Relaxed structures from a DFT study of interstitial Ni at the threading screw (c-type) dislocation in GaN (P63mc)

They can include metastable forms and reference structures, such as a clean host or a free molecule. Learned potentials proposed many of the starting structures, and made any amorphous part.

The defect in the dipole's cell (Ga336N336Ni), relaxed in r2SCAN:
673
Lattice="17.5781 -19.2567 2.5678 20.6375 19.2567 -2.5087 0 0 10.3674" pbc="T T T"
N 16.968 10.531 -1.354
N 15.385 13.296 -1.42
N 23.317 10.561 -1.301
N 24.9 13.328 -1.289
N 20.145 10.546 -1.25
N 18.558 13.302 -1.204
N 21.73 13.32 -1.165
N 20.133 16.077 -0.957
N 23.302 16.091 -0.992
Ga 13.749 8.698 -0.932
Ga 26.521 8.73 -0.871
Ga 15.346 11.45 -0.822
Ga 15.342 5.949 -0.667
Ga 24.919 5.987 -0.664
Ga 16.94 8.701 -0.695
Ga 23.329 8.727 -0.662
Ga 24.926 11.477 -0.726
Ga 20.135 8.713 -0.602
Ga 18.539 11.452 -0.63
Ga 21.733 11.467 -0.6
Ga 16.943 14.195 -0.596
Ga 18.538 5.963 -0.514
Ga 21.73 5.976 -0.511
Ga 20.134 14.207 -0.47
Ga 23.326 14.22 -0.51
Ga 16.948 3.214 -0.332
Ga 20.137 3.225 -0.281
Ga 23.318 3.241 -0.343
Ga 18.534 16.951 -0.258
N 4.249 3.241 -0.249
Ga 21.715 16.962 -0.228
Ga 12.195 0.463 0.018
Ga 15.379 0.468 -0.011
Ga 18.559 0.471 0
Ga 21.725 0.481 0.006
Ga 24.868 0.504 -0.026
N 7.495 3.231 0.056
N 32.773 3.234 0.085
N 9.264 0.391 0.233
Ga 2.634 2.289 0.235
Ga 23.371 -2.269 0.367
Ga 5.829 2.287 0.353
Ga 34.432 2.261 0.417
Ga 13.822 -2.281 0.483
N 9.052 5.949 0.495
N 31.222 5.982 0.53
Ga 26.551 -2.246 0.585
Ni 30.404 0.257 0.739
N 10.619 8.703 0.681
Ga 24.972 -5.025 0.762
N 8.948 -3.144 0.78
N 10.738 3.214 0.802
N 29.492 3.297 0.754
N 29.653 8.742 0.764
N 7.432 -5.924 0.927
Ga 12.243 -5.02 0.916
Ga 10.634 -2.241 0.941
Ga 9.05 2.386 0.869
Ga 7.394 5.032 0.869
Ga 32.879 5.054 0.903
Ga 31.198 2.458 0.95
N 12.22 5.944 0.962
N 28.029 6.006 0.961
N 13.791 8.697 1.023
N 31.383 -3.167 1.096
Ga 8.986 7.778 1.139
N 26.473 8.749 1.083
N 15.389 11.442 1.132
Ga 10.65 -7.767 1.157
Ga 28.143 -5.015 1.153
N 24.896 11.503 1.229
N 5.818 -3.164 1.318
N 15.368 5.92 1.29
N 24.884 5.971 1.291
N 16.961 8.687 1.259
N 23.307 8.727 1.292
N 18.555 11.458 1.322
Ga 29.739 -7.792 1.42
Ga 9.064 -4.982 1.371
N 13.796 3.137 1.432
N 26.439 3.207 1.355
Ga 10.582 5.024 1.383
Ga 29.671 5.102 1.388
N 18.546 5.934 1.44
N 21.72 5.951 1.443
N 20.136 8.705 1.351
N 21.725 11.48 1.353
N 16.984 14.213 1.357
N 23.311 14.254 1.444
Ga 7.478 -7.768 1.511
N 34.544 -3.188 1.491
Ga 29.717 -2.221 1.474
Ga 12.162 7.787 1.523
N 20.143 14.234 1.483
Ga 31.33 -5.035 1.64
N 16.964 3.167 1.625
N 23.306 3.192 1.613
Ga 28.1 7.834 1.575
Ga 13.755 10.537 1.625
N 7.167 -0.371 1.663
N 27.983 0.386 1.705
N 20.139 3.182 1.674
Ga 26.518 10.579 1.729
N 18.561 16.992 1.696
N 21.721 17.002 1.726
Ga 5.879 -5.03 1.789
N 4.175 -0.391 1.806
N 33.036 -0.389 1.841
Ga 26.505 5.079 1.841
Ga 15.344 7.783 1.827
Ga 15.366 13.26 1.811
Ga 7.4 -2.252 1.891
N 1.05 -0.411 1.852
N 36.132 -0.413 1.909
N 15.406 0.396 1.944
N 24.904 0.422 1.937
Ga 28.051 2.332 1.885
Ga 13.748 5.028 1.86
Ga 24.921 7.822 1.86
Ga 16.948 10.527 1.876
Ga 23.332 10.564 1.93
Ga 24.929 13.323 1.94
N 29.251 -0.241 2.05
N 12.248 0.291 1.973
N 18.573 0.42 1.955
N 21.742 0.428 1.962
Ga 12.226 2.22 2.049
Ga 18.54 7.791 1.989
Ga 21.733 7.807 2.001
Ga 20.14 10.544 1.981
Ga 18.548 13.279 2.024
Ga 32.933 -2.296 2.118
Ga 16.944 5.042 2.09
Ga 23.324 5.066 2.088
Ga 21.736 13.301 2.064
Ga 4.255 -2.279 2.189
N 2.625 2.353 2.191
Ga 20.137 5.053 2.159
Ga 23.327 16.057 2.236
N 15.382 -16.033 2.335
N 18.608 -16.022 2.26
N 17.01 -2.336 2.276
N 20.197 -2.327 2.254
N 23.394 -2.326 2.326
Ga 8.808 0.346 2.307
Ga 15.375 2.289 2.312
Ga 24.904 2.32 2.283
N 5.808 2.381 2.302
Ga 20.136 16.038 2.271
N 13.834 -2.36 2.434
Ga 18.553 2.301 2.392
Ga 21.733 2.31 2.392
N 34.451 2.361 2.381
N 17 -13.29 2.52
N 20.212 -13.285 2.515
N 18.609 -5.071 2.482
N 21.805 -5.068 2.523
N 18.608 -10.549 2.613
N 17.011 -7.811 2.636
N 20.21 -7.809 2.614
N 15.417 -5.079 2.588
N 26.616 -2.346 2.563
Ga 2.618 0.463 2.591
Ga 5.724 0.475 2.585
N 13.796 -13.278 2.689
N 23.425 -13.29 2.689
N 15.407 -10.547 2.701
N 21.814 -10.549 2.682
N 23.409 -7.807 2.744
N 25 -5.062 2.717
Ga 16.995 -0.453 2.696
Ga 20.162 -0.447 2.696
Ga 23.326 -0.436 2.717
Ga 26.461 -0.442 2.745
Ga 34.578 0.445 2.692
Ga 37.696 0.454 2.671
Ga 31.607 0.682 2.698
Ga 17.013 -16.975 2.812
N 13.813 -7.812 2.808
Ga 13.841 -0.457 2.751
N 8.966 2.272 2.825
N 7.423 5.06 2.822
N 25.015 -10.554 2.907
N 12.201 -10.53 2.937
N 12.232 -5.088 2.867
N 10.679 -2.42 2.901
N 31.261 2.6 2.885
N 32.877 5.145 2.857
N 26.6 -7.802 3.017
Ga 18.608 -3.202 2.974
Ga 21.789 -3.195 3.003
Ga 4.207 3.213 2.978
Ga 18.609 -14.221 3.069
Ga 21.794 -14.22 3.148
N 10.61 -7.766 3.114
N 28.199 -5.055 3.111
Ga 15.44 -3.208 3.067
Ga 10.716 -0.533 3.107
N 9.031 7.765 3.097
Ga 15.418 -14.227 3.152
Ga 20.202 -11.467 3.243
Ga 17.025 -5.959 3.206
Ga 20.203 -5.954 3.177
Ga 24.981 -3.182 3.163
Ga 17.017 -11.47 3.251
Ga 18.613 -8.713 3.26
Ga 21.794 -8.71 3.318
Ga 23.384 -5.949 3.297
N 9.011 -4.987 3.331
Ga 7.379 3.18 3.269
Ga 32.948 3.296 3.337
N 10.627 4.971 3.345
N 29.623 5.092 3.339
Ga 13.833 -11.456 3.415
Ga 23.384 -11.469 3.398
Ga 15.432 -8.714 3.354
N 29.784 -7.798 3.377
Ga 13.853 -5.97 3.392
Ga 12.301 -3.237 3.368
N 29.926 -2.428 3.421
Ga 24.973 -8.714 3.525
N 7.433 -7.748 3.468
N 12.204 7.751 3.481
N 28.062 7.82 3.531
Ga 12.24 -8.696 3.589
Ga 26.556 -5.951 3.578
N 31.412 -5.078 3.592
N 13.792 10.525 3.581
Ga 10.65 -11.448 3.718
Ga 10.656 -5.928 3.737
N 5.846 -4.977 3.747
Ga 28.189 -3.214 3.653
Ga 8.98 5.925 3.72
N 26.486 10.575 3.684
Ga 28.15 -8.714 3.849
N 27.982 2.291 3.823
N 13.795 4.985 3.817
N 26.461 5.057 3.797
Ga 31.296 5.973 3.754
N 15.377 7.762 3.783
N 24.894 7.809 3.815
N 16.968 10.531 3.829
N 15.384 13.294 3.763
Ga 9.063 -8.684 3.921
N 7.431 -2.169 3.85
Ga 29.649 3.258 3.938
N 18.553 7.778 3.942
Ga 10.573 8.697 3.909
N 20.144 10.547 3.934
N 23.315 10.564 3.883
N 24.898 13.332 3.896
Ga 29.749 -5.964 3.998
Ga 9.081 -3.162 3.985
Ga 29.742 -0.626 4.033
N 12.241 2.177 3.994
Ga 10.564 3.138 3.995
N 16.965 5.011 4.045
N 23.303 5.041 4.042
N 21.726 7.794 3.954
Ga 29.701 8.734 3.991
N 18.558 13.301 3.977
N 21.728 13.322 4.019
N 33.008 -2.285 4.061
N 4.259 -2.231 4.144
N 20.137 5.027 4.113
Ga 7.479 -5.924 4.155
N 24.874 2.286 4.235
Ga 12.153 5.931 4.189
Ga 28.098 5.999 4.199
N 20.127 16.079 4.227
N 23.298 16.094 4.192
Ga 31.389 -3.287 4.336
N 15.38 2.247 4.266
N 18.554 2.265 4.346
N 21.723 2.276 4.346
Ga 13.749 8.697 4.252
Ga 26.515 8.742 4.315
Ga 15.347 11.449 4.362
Ga 5.899 -3.173 4.544
N 2.654 0.503 4.544
N 5.853 0.537 4.517
Ga 15.342 5.949 4.517
Ga 24.915 5.993 4.521
Ga 16.94 8.701 4.489
Ga 23.326 8.73 4.523
Ga 24.924 11.482 4.459
N 20.147 -0.483 4.65
N 31.35 0.39 4.584
N 34.529 0.488 4.642
N 37.691 0.494 4.625
Ga 26.504 3.262 4.583
Ga 20.135 8.714 4.582
Ga 18.54 11.451 4.552
Ga 21.732 11.469 4.584
Ga 16.944 14.192 4.585
Ga 34.54 -3.246 4.714
N 13.773 -0.507 4.707
N 16.97 -0.49 4.651
N 23.299 -0.481 4.67
N 26.384 -0.484 4.696
Ga 13.74 3.201 4.655
Ga 18.538 5.963 4.67
Ga 21.729 5.978 4.674
Ga 20.132 14.208 4.714
Ga 23.324 14.223 4.674
N 17.016 -16.913 4.77
Ga 23.319 3.244 4.842
N 18.593 -3.227 4.929
Ga 7.508 -0.402 4.903
Ga 27.999 0.508 4.9
N 4.252 3.241 4.934
Ga 16.949 3.214 4.852
Ga 20.138 3.225 4.903
Ga 18.526 16.946 4.93
N 18.609 -14.172 5.024
N 15.389 -3.23 5.023
N 21.794 -3.226 4.959
Ga 32.933 -0.533 5.034
Ga 4.265 -0.449 5.042
Ga 21.71 16.963 4.956
N 15.414 -14.17 5.108
N 21.803 -14.166 5.102
N 20.207 -5.965 5.131
N 25 -3.228 5.124
Ga 1.07 -0.463 5.084
Ga 36.109 -0.483 5.146
N 10.463 -0.404 5.087
N 17.009 -11.438 5.205
N 20.209 -11.438 5.196
N 18.609 -8.702 5.213
N 17.003 -5.963 5.16
Ga 12.195 0.464 5.202
Ga 15.379 0.469 5.173
Ga 18.559 0.472 5.184
Ga 21.725 0.483 5.192
Ga 24.863 0.514 5.169
N 7.496 3.23 5.24
N 15.408 -8.694 5.307
N 21.811 -8.707 5.272
N 13.795 -5.958 5.348
N 23.411 -5.97 5.253
N 12.165 -3.203 5.331
N 32.865 3.245 5.281
N 23.41 -11.451 5.352
N 13.815 -11.415 5.368
N 9.263 0.39 5.417
Ga 2.639 2.288 5.42
Ga 18.611 -16.047 5.487
N 12.2 -8.69 5.545
N 25.011 -8.723 5.48
N 26.609 -5.969 5.536
Ga 17.003 -2.282 5.505
Ga 20.187 -2.279 5.482
Ga 23.371 -2.268 5.55
Ga 5.831 2.287 5.537
Ga 15.435 -16.051 5.553
N 28.232 -3.196 5.609
Ga 34.491 2.254 5.61
Ga 17.023 -13.296 5.749
Ga 20.199 -13.294 5.745
N 10.61 -11.441 5.675
N 10.591 -5.929 5.696
Ga 18.608 -5.033 5.712
Ga 13.822 -2.28 5.666
N 9.052 5.947 5.678
N 31.244 5.969 5.713
Ga 18.611 -10.541 5.843
N 28.198 -8.731 5.807
Ga 20.203 -7.787 5.845
Ga 15.425 -5.034 5.818
Ga 21.792 -5.032 5.752
Ga 26.548 -2.257 5.762
Ga 13.862 -13.261 5.921
Ga 23.378 -13.303 5.915
Ga 15.436 -10.53 5.933
Ga 21.794 -10.544 5.911
N 9.02 -8.688 5.877
Ga 17.022 -7.784 5.867
Ga 24.971 -5.027 5.946
Ga 31.287 2.312 5.886
N 29.595 3.219 5.889
N 10.618 8.697 5.864
N 29.66 8.734 5.947
Ga 13.835 -7.783 6.039
Ga 23.387 -7.791 5.974
N 29.794 -5.96 5.955
N 8.947 -3.142 5.965
N 10.739 3.213 5.986
Ga 24.977 -10.558 6.135
N 7.431 -5.92 6.112
Ga 12.243 -5.017 6.099
Ga 10.634 -2.24 6.125
Ga 9.051 2.385 6.053
Ga 7.394 5.03 6.053
Ga 32.896 5.043 6.104
N 12.221 5.942 6.146
Ga 12.244 -10.529 6.166
Ga 26.563 -7.794 6.243
N 28.07 5.968 6.155
N 13.792 8.691 6.207
Ga 10.651 -7.761 6.341
Ga 28.14 -5.026 6.329
N 31.39 -3.175 6.269
Ga 8.984 7.775 6.323
N 26.487 8.734 6.27
N 15.393 11.43 6.315
N 16.965 8.681 6.443
N 24.902 11.497 6.413
N 5.817 -3.162 6.502
N 26.504 3.17 6.543
N 15.37 5.918 6.474
N 24.904 5.954 6.476
N 20.141 8.699 6.535
N 23.315 8.719 6.476
N 18.562 11.447 6.505
N 21.73 11.476 6.537
N 16.997 14.187 6.537
Ga 29.74 -7.794 6.605
Ga 9.064 -4.979 6.555
Ga 29.707 -2.265 6.62
N 13.798 3.136 6.616
Ga 10.582 5.023 6.567
Ga 29.717 5.03 6.555
N 18.55 5.93 6.624
N 21.729 5.945 6.628
N 23.314 14.252 6.628
Ga 7.477 -7.763 6.695
N 34.543 -3.191 6.667
Ga 12.163 7.784 6.707
N 20.147 14.23 6.667
Ga 31.329 -5.038 6.829
N 7.164 -0.37 6.848
N 16.968 3.165 6.809
N 23.33 3.182 6.798
Ga 28.115 7.81 6.757
Ga 13.756 10.53 6.809
N 28.21 0.359 6.87
N 20.149 3.178 6.859
Ga 26.524 10.569 6.912
N 18.564 16.986 6.884
N 21.724 17.002 6.91
Ga 5.878 -5.027 6.973
N 1.032 -0.41 7.038
N 4.169 -0.39 6.991
N 32.916 -0.408 6.985
Ga 28.145 2.296 7.049
Ga 13.749 5.026 7.044
Ga 26.53 5.054 7.02
Ga 15.346 7.779 7.011
Ga 24.931 7.81 7.044
Ga 15.373 13.246 6.994
Ga 7.399 -2.25 7.075
N 36.083 -0.419 7.102
N 15.409 0.395 7.128
N 18.581 0.419 7.14
N 21.762 0.425 7.148
N 24.955 0.413 7.126
Ga 16.952 10.521 7.06
Ga 23.336 10.558 7.113
Ga 24.932 13.319 7.124
N 29.497 -0.323 7.169
N 12.248 0.29 7.157
Ga 12.228 2.22 7.234
Ga 18.544 7.788 7.173
Ga 21.739 7.801 7.185
Ga 20.146 10.538 7.165
Ga 18.558 13.266 7.209
Ga 21.741 13.298 7.248
Ga 32.924 -2.323 7.288
Ga 16.947 5.041 7.274
Ga 20.142 5.05 7.343
Ga 23.336 5.058 7.273
N 18.618 -16.02 7.442
Ga 4.253 -2.278 7.373
N 20.2 -2.327 7.437
N 2.621 2.352 7.376
Ga 23.33 16.056 7.42
N 15.412 -16.024 7.512
N 17.011 -2.336 7.459
N 23.399 -2.327 7.509
Ga 8.806 0.346 7.493
Ga 15.377 2.288 7.496
Ga 24.938 2.312 7.466
N 5.806 2.381 7.486
Ga 20.142 16.035 7.455
N 13.834 -2.36 7.618
Ga 18.559 2.3 7.576
Ga 21.746 2.308 7.576
N 34.448 2.335 7.569
N 17.007 -13.286 7.704
N 20.214 -13.284 7.699
N 18.609 -5.07 7.666
N 21.804 -5.067 7.707
N 26.625 -2.366 7.736
N 18.609 -10.548 7.797
N 17.011 -7.81 7.82
N 20.21 -7.808 7.798
N 15.417 -5.078 7.771
Ga 2.608 0.462 7.775
Ga 5.72 0.476 7.769
Ga 31.366 0.462 7.751
N 13.807 -13.276 7.878
N 23.425 -13.293 7.872
N 15.409 -10.545 7.887
N 21.814 -10.549 7.865
N 23.407 -7.809 7.928
N 24.997 -5.065 7.902
Ga 13.842 -0.458 7.935
Ga 16.999 -0.453 7.88
Ga 26.546 -0.451 7.898
Ga 20.172 -0.446 7.88
Ga 23.354 -0.438 7.902
Ga 34.492 0.428 7.86
Ga 37.666 0.451 7.851
N 31.24 2.356 7.89
Ga 17.029 -16.974 7.997
N 13.814 -7.812 7.992
N 8.965 2.272 8.009
N 7.422 5.06 8.006
N 25.012 -10.561 8.09
N 12.205 -10.533 8.122
N 12.232 -5.088 8.051
N 10.679 -2.42 8.084
N 32.849 5.062 8.055
N 26.591 -7.824 8.198
Ga 18.61 -3.201 8.158
Ga 21.792 -3.194 8.187
Ga 4.204 3.213 8.162
Ga 15.428 -14.226 8.338
Ga 18.612 -14.221 8.254
Ga 21.795 -14.222 8.332
N 10.611 -7.768 8.299
N 28.174 -5.122 8.285
Ga 15.44 -3.208 8.251
Ga 24.981 -3.18 8.348
Ga 10.716 -0.533 8.29
N 9.03 7.765 8.281
Ga 17.02 -11.469 8.436
Ga 20.202 -11.467 8.427
Ga 18.613 -8.712 8.444
Ga 17.025 -5.958 8.39
Ga 20.203 -5.954 8.361
Ga 15.433 -8.714 8.539
Ga 21.793 -8.711 8.502
Ga 23.38 -5.951 8.481
N 9.012 -4.989 8.515
N 29.867 -2.621 8.544
Ga 7.378 3.18 8.453
Ga 32.859 3.172 8.475
N 10.627 4.971 8.529
N 29.642 5.008 8.518
Ga 13.836 -11.457 8.601
Ga 23.382 -11.473 8.582
N 29.784 -7.812 8.561
Ga 13.853 -5.97 8.576
Ga 12.301 -3.238 8.552
Ga 24.966 -8.725 8.709
N 7.436 -7.752 8.652
N 12.204 7.751 8.665
N 28.071 7.794 8.712
Ga 12.241 -8.699 8.773
Ga 26.535 -5.983 8.766
N 31.418 -5.106 8.779
Ga 28.136 -3.304 8.842
N 13.791 10.526 8.765
Ga 10.655 -11.46 8.901
Ga 10.656 -5.93 8.921
N 5.848 -4.979 8.931
Ga 8.979 5.925 8.903
Ga 31.289 5.944 8.937
N 26.49 10.566 8.867
Ga 28.148 -8.721 9.033
N 7.432 -2.169 9.034
N 27.975 2.245 9.013
N 13.795 4.985 9.001
N 26.465 5.039 8.975
N 15.376 7.762 8.967
N 24.898 7.802 8.997
Ga 9.065 -8.69 9.104
Ga 29.626 -0.851 9.107
N 18.553 7.778 9.126
N 21.727 7.792 9.138
Ga 10.572 8.697 9.092
Ga 29.748 -5.98 9.181
Ga 9.081 -3.163 9.169
N 33.035 -2.353 9.228
N 12.24 2.177 9.178
Ga 10.563 3.138 9.179
Ga 29.653 3.181 9.156
N 16.965 5.011 9.229
N 23.305 5.038 9.225
Ga 29.703 8.723 9.174
Ga 7.48 -5.928 9.339
N 4.261 -2.231 9.328
N 20.138 5.026 9.296
N 15.379 2.247 9.45
N 24.871 2.278 9.416
Ga 12.153 5.931 9.373
Ga 28.107 5.97 9.375
Ga 31.387 -3.31 9.522
N 18.553 2.265 9.53
N 21.722 2.274 9.528
N 31.352 -0.02 9.56
Ga 5.9 -3.175 9.727
N 2.653 0.504 9.726
N 5.853 0.538 9.701
N 16.97 -0.491 9.834
N 20.147 -0.484 9.832
N 26.387 -0.495 9.847
N 34.515 0.482 9.811
N 37.689 0.495 9.803
Ga 13.74 3.2 9.838
Ga 26.497 3.253 9.768
Ga 34.557 -3.28 9.9
N 13.773 -0.508 9.891
N 23.299 -0.484 9.851
N 17.008 -16.916 9.954
N 18.592 -3.228 10.112
N 21.794 -3.227 10.143
Ga 7.508 -0.402 10.086
Ga 27.995 0.513 10.077
N 18.605 -14.175 10.208
N 15.388 -3.232 10.207
Ga 32.983 -0.596 10.221
Ga 4.264 -0.448 10.224
N 15.406 -14.186 10.293
N 21.801 -14.167 10.286
N 17.002 -5.967 10.344
N 20.206 -5.967 10.315
N 25.002 -3.225 10.309
Ga 1.069 -0.462 10.265
Ga 36.108 -0.478 10.32
N 10.464 -0.404 10.27
N 17.005 -11.444 10.389
N 20.207 -11.439 10.38
N 18.607 -8.705 10.397
N 23.411 -5.969 10.437
N 23.409 -11.451 10.536
N 15.403 -8.704 10.492
N 21.81 -8.707 10.456
N 13.794 -5.962 10.532
N 12.165 -3.205 10.515
N 13.804 -11.445 10.555
Ga 15.417 -16.067 10.744
Ga 18.604 -16.051 10.671
N 12.198 -8.701 10.73
N 25.01 -8.724 10.666
N 26.609 -5.97 10.725
Ga 17.002 -2.283 10.689
Ga 20.187 -2.28 10.665
N 28.224 -3.193 10.804
Ga 17.014 -13.304 10.933
Ga 20.195 -13.296 10.928
N 10.608 -11.466 10.858
N 10.591 -5.933 10.88
Ga 18.607 -5.035 10.896
Ga 21.792 -5.032 10.936
Ga 18.607 -10.545 11.027
N 28.196 -8.731 10.991
Ga 20.202 -7.789 11.028
Ga 15.424 -5.036 11.002
Ga 13.836 -13.303 11.101
Ga 23.377 -13.303 11.099
Ga 15.425 -10.545 11.116
Ga 21.792 -10.545 11.095
N 9.021 -8.698 11.06
Ga 17.018 -7.79 11.051
N 29.79 -5.958 11.139
Ga 13.833 -7.788 11.222
Ga 23.386 -7.79 11.157
Ga 24.977 -10.558 11.319
Ga 12.239 -10.543 11.348
Ga 26.563 -7.792 11.43
